Relaxed structures: Fddd TiSi2(010) on Fd-3m SrPd2(111)

4 cells of TiSi2(010) on 3 of SrPd2(111), with [10-1] along [1-21]; the film is strained by +0.4% and −2.3% in the plane and +0.6% along its normal. The learned potential PET-MAD placed the film on the substrate, for up to three pairs of terminations. DFT then relaxed up to 6 Å on each side of the interface, with the rest of the substrate held and the rest of the film rigid, and the same atoms of each slab alone.

The interface (36 Pd, 48 Si, 18 Sr and 24 Ti atoms), relaxed in r2SCAN+rVV10:
126
Lattice="0 9.594 0 -8.3087 -4.797 0 0 0 40.32" pbc="T T F"
Sr -8.306 -1.597 7.331
Sr -2.767 -1.597 7.331
Sr -5.537 3.2 7.331
Pd -6.935 -4.004 8.945
Pd -5.54 -1.583 8.943
Pd -6.914 0.796 8.943
Pd -4.166 0.793 8.945
Pd -1.375 0.796 8.943
Pd -2.771 3.214 8.943
Pd -4.144 5.593 8.943
Pd -1.396 5.59 8.945
Pd -0.001 8.011 8.943
Sr -2.771 -1.598 10.67
Sr -5.541 3.199 10.67
Sr -0.002 3.199 10.67
Pd -5.537 -3.197 11.189
Pd -8.307 1.6 11.189
Pd -2.768 1.6 11.189
Sr -5.542 -0.001 11.758
Sr -0.003 -0.001 11.758
Sr -2.773 4.796 11.758
Pd -6.924 -2.398 13.442
Pd -4.154 -2.399 13.442
Pd -2.77 0 13.442
Pd -6.924 2.398 13.442
Pd -4.154 2.399 13.442
Pd -1.385 2.398 13.442
Pd -5.539 4.797 13.442
Pd 0 4.797 13.442
Pd -1.385 7.196 13.442
Sr -5.529 -0.008 15.129
Sr -0.035 0.039 15.15
Sr -2.783 4.809 15.116
Pd -8.305 -1.634 15.667
Pd -2.752 -1.569 15.667
Pd -5.571 3.209 15.677
Sr -8.306 1.621 16.209
Sr -5.551 -3.191 16.335
Sr -2.783 1.61 16.331
Pd -1.411 3.949 17.821
Pd -6.908 -0.798 17.869
Pd -4.113 -0.764 17.892
Pd -4.219 4.029 17.945
Pd -2.792 6.414 17.87
Pd -5.556 1.663 18.042
Pd -6.976 4.023 17.954
Pd -1.379 8.778 17.996
Pd -8.27 -3.175 18.071
Sr -0.11 6.094 19.522
Sr -2.634 1.53 19.83
Sr -5.386 -2.914 19.893
Si -5.714 3.514 19.877
Pd -2.852 4.733 20.026
Pd -5.47 0.007 20.087
Pd -8.057 4.565 20.4
Si -1.746 8.358 21.522
Si -5.689 1.741 21.611
Si -1.53 3.872 21.692
Ti -8.129 -2.736 22.214
Ti -4.03 -0.367 22.248
Ti -4.118 4.301 22.196
Ti -8.154 2.072 22.438
Si -3.962 6.77 22.805
Si -7.987 4.492 22.851
Si -8.027 -0.361 23.084
Si -3.89 1.993 23.159
Si -6.017 -1.628 23.375
Si -1.839 0.78 23.385
Si -1.979 5.578 23.537
Si -6.085 3.232 23.645
Ti -1.874 7.98 24.236
Ti -6.039 0.806 24.279
Ti -1.893 3.19 24.283
Ti -6.039 5.628 24.296
Si -8.114 -2.784 24.993
Si -3.944 -0.39 24.994
Si -3.974 4.407 25.028
Si -8.126 2.011 25.079
Si -8.127 -0.394 25.637
Si -8.103 4.417 25.616
Si -3.963 6.807 25.553
Si -3.962 2.013 25.67
Ti -6.036 -1.591 26.272
Ti -1.88 0.803 26.281
Ti -6.047 3.21 26.335
Ti -1.895 5.602 26.311
Si -6.033 0.805 27.054
Si -1.879 3.204 27.054
Si -6.033 5.602 27.054
Si -1.879 8.001 27.054
Si -8.11 -2.793 27.692
Si -3.956 -0.394 27.692
Si -8.11 2.004 27.692
Si -3.956 4.403 27.692
Ti -8.111 -0.393 28.401
Ti -3.957 2.006 28.401
Ti -8.111 4.404 28.401
Ti -3.957 6.803 28.401
Si -6.032 -1.592 29.091
Si -1.878 0.807 29.091
Si -6.032 3.205 29.091
Si -1.878 5.604 29.091
Si -6.04 0.799 29.699
Si -1.886 3.198 29.699
Si -6.04 5.596 29.699
Si -1.886 7.995 29.699
Ti -8.111 -2.782 30.45
Ti -3.956 -0.384 30.45
Ti -8.111 2.015 30.45
Ti -3.956 4.414 30.45
Si -8.108 -0.389 31.257
Si -3.954 2.01 31.257
Si -8.108 4.408 31.257
Si -3.954 6.807 31.257
Si -6.101 -1.596 31.6
Si -1.947 0.803 31.6
Si -6.101 3.202 31.6
Si -1.947 5.6 31.6
Ti -5.993 0.792 32.472
Ti -1.839 3.19 32.472
Ti -5.993 5.588 32.472
Ti -1.839 7.987 32.472
Si -4.31 -1.147 33.077
Si -0.156 1.252 33.077
Si -4.31 3.65 33.077
Si -0.156 6.048 33.077

The strained slab of Fddd TiSi2(010) alone (48 Si and 24 Ti atoms), relaxed in r2SCAN+rVV10:
72
Lattice="0 9.594 0 -8.3087 -4.797 0 0 0 25.6" pbc="T T F"
Si -6.182 0.351 7.106
Si -2.028 2.749 7.106
Si -6.182 5.148 7.106
Si -2.028 7.546 7.106
Ti -8.062 -2.859 7.709
Ti -3.908 -0.461 7.709
Ti -8.062 1.938 7.709
Ti -3.908 4.336 7.709
Si -8.209 -0.456 8.345
Si -4.054 1.942 8.344
Si -8.209 4.341 8.345
Si -4.054 6.739 8.344
Si -6.035 -1.562 8.884
Si -1.881 0.837 8.884
Si -6.035 3.235 8.884
Si -1.881 5.634 8.884
Ti -6.057 0.822 9.757
Ti -1.902 3.221 9.757
Ti -6.057 5.619 9.757
Ti -1.902 8.018 9.757
Si -8.144 -2.8 10.444
Si -3.99 -0.401 10.444
Si -8.144 1.997 10.444
Si -3.99 4.396 10.444
Si -8.139 -0.396 11.04
Si -3.984 2.003 11.04
Si -8.139 4.402 11.04
Si -3.984 6.8 11.04
Ti -6.061 -1.59 11.701
Ti -1.907 0.809 11.701
Ti -6.061 3.207 11.701
Ti -1.907 5.606 11.701
Si -6.06 0.807 12.484
Si -1.906 3.206 12.484
Si -6.06 5.604 12.484
Si -1.906 8.003 12.484
Si -8.137 -2.791 13.121
Si -3.983 -0.393 13.121
Si -8.137 2.006 13.121
Si -3.983 4.404 13.121
Ti -8.138 -0.391 13.83
Ti -3.984 2.007 13.83
Ti -8.138 4.406 13.83
Ti -3.984 6.804 13.83
Si -6.059 -1.59 14.521
Si -1.905 0.808 14.521
Si -6.059 3.207 14.521
Si -1.905 5.605 14.521
Si -6.068 0.801 15.128
Si -1.913 3.2 15.128
Si -6.068 5.598 15.128
Si -1.913 7.997 15.128
Ti -8.138 -2.78 15.879
Ti -3.984 -0.382 15.879
Ti -8.138 2.017 15.879
Ti -3.984 4.415 15.879
Si -8.136 -0.387 16.686
Si -3.981 2.011 16.686
Si -8.136 4.41 16.686
Si -3.981 6.808 16.686
Si -6.129 -1.594 17.029
Si -1.974 0.805 17.029
Si -6.129 3.203 17.029
Si -1.974 5.602 17.029
Ti -6.021 0.793 17.901
Ti -1.866 3.192 17.901
Ti -6.021 5.59 17.901
Ti -1.866 7.989 17.901
Si -4.338 -1.145 18.506
Si -0.183 1.253 18.506
Si -4.338 3.652 18.506
Si -0.183 6.05 18.506

The interface (36 Pd, 48 Si, 18 Sr and 24 Ti atoms), relaxed in r2SCAN+rVV10:
126
Lattice="0 9.594 0 -8.3087 -4.797 0 0 0 38.4" pbc="T T F"
Pd -8.307 -4.793 6.678
Pd -5.538 0.004 6.678
Pd -2.768 4.801 6.678
Sr -5.541 3.192 6.916
Sr -0.002 3.192 6.916
Sr -2.772 7.989 6.916
Pd -5.539 -1.607 8.819
Pd -6.93 0.802 8.822
Pd -4.146 0.801 8.821
Pd -1.391 0.802 8.822
Pd -2.77 3.19 8.819
Pd -6.915 5.598 8.821
Pd -4.161 5.599 8.822
Pd -1.376 5.598 8.821
Pd 0 7.987 8.819
Sr -2.771 -1.601 10.424
Sr -5.541 3.196 10.424
Sr -0.002 3.196 10.424
Pd -5.539 -3.198 11.04
Pd -2.769 1.599 11.04
Pd 0 6.396 11.04
Sr -5.542 -0.003 11.573
Sr -2.772 4.794 11.573
Sr -0.003 9.591 11.573
Pd -6.924 -2.398 13.27
Pd -4.154 -2.399 13.27
Pd -2.77 0 13.27
Pd -6.924 2.398 13.27
Pd -4.154 2.399 13.27
Pd -1.385 2.398 13.27
Pd -5.539 4.797 13.27
Pd 0 4.797 13.27
Pd -1.385 7.196 13.27
Sr -8.301 -4.781 14.84
Sr -5.504 -0.052 14.988
Sr -2.785 4.743 14.964
Pd -0.015 3.288 15.45
Pd -5.54 3.128 15.589
Pd -2.786 7.919 15.594
Sr -8.298 1.628 15.816
Sr -2.833 1.556 16.14
Sr -5.437 6.319 16.111
Pd -8.22 -3.303 17.375
Pd -6.965 -0.849 17.74
Pd -1.404 3.978 17.773
Pd -1.319 8.734 17.773
Pd -6.836 3.935 17.902
Pd -4.115 -0.806 18.121
Pd -5.329 1.674 18.158
Pd -2.924 6.328 18.306
Sr -0.015 6.365 18.839
Pd -4.064 3.935 19.089
Sr -6.176 -3.226 19.39
Sr -1.807 1.565 19.379
Si -5.8 -0.087 19.697
Si -2.499 -1.421 19.855
Si -6.021 3.116 20.191
Si -2.074 4.624 20.164
Ti -8.104 -0.895 20.979
Ti -4.183 1.488 21.042
Ti -8.272 3.924 20.963
Ti -3.824 6.261 21.087
Si -8.154 -3.287 21.726
Si -4.021 3.867 21.687
Si -4.06 -0.926 21.76
Si -8.155 1.508 21.804
Si -6.132 0.275 22.205
Si -1.953 2.692 22.227
Si -6.071 5.078 22.207
Si -1.883 7.487 22.258
Ti -6.077 -2.117 23
Ti -1.946 0.29 22.974
Ti -6.073 2.673 22.986
Ti -1.94 5.093 22.977
Si -8.16 -0.9 23.729
Si -8.169 3.88 23.715
Si -4.016 1.479 23.77
Si -3.992 6.285 23.782
Si -8.164 -3.308 24.312
Si -4.004 -0.914 24.369
Si -8.158 1.491 24.363
Si -4.008 3.882 24.393
Ti -1.932 2.687 25.02
Ti -6.085 5.085 25.012
Ti -6.082 0.286 25.063
Ti -1.93 7.485 25.068
Si -6.08 -2.113 25.786
Si -1.926 0.286 25.786
Si -6.08 2.684 25.786
Si -1.926 5.083 25.786
Si -8.157 -0.914 26.423
Si -4.003 1.484 26.423
Si -8.157 3.883 26.423
Si -4.003 6.282 26.423
Ti -8.158 -3.311 27.132
Ti -4.004 -0.912 27.132
Ti -8.158 1.486 27.132
Ti -4.004 3.885 27.132
Si -6.079 0.287 27.823
Si -1.925 2.686 27.823
Si -6.079 5.084 27.823
Si -1.925 7.483 27.823
Si -6.088 -2.119 28.43
Si -1.933 0.28 28.43
Si -6.088 2.678 28.43
Si -1.933 5.077 28.43
Ti -8.158 -0.903 29.181
Ti -4.003 1.495 29.181
Ti -8.158 3.894 29.181
Ti -4.003 6.292 29.181
Si -8.156 -3.307 29.988
Si -4.001 -0.909 29.988
Si -8.156 1.49 29.988
Si -4.001 3.888 29.988
Si -6.149 0.283 30.331
Si -1.994 2.682 30.331
Si -6.149 5.08 30.331
Si -1.994 7.479 30.331
Ti -6.04 -2.127 31.203
Ti -1.886 0.272 31.203
Ti -6.04 2.67 31.203
Ti -1.886 5.069 31.203
Si -4.357 0.732 31.809
Si -0.203 3.13 31.809
Si -4.357 5.529 31.809
Si -0.203 7.927 31.809
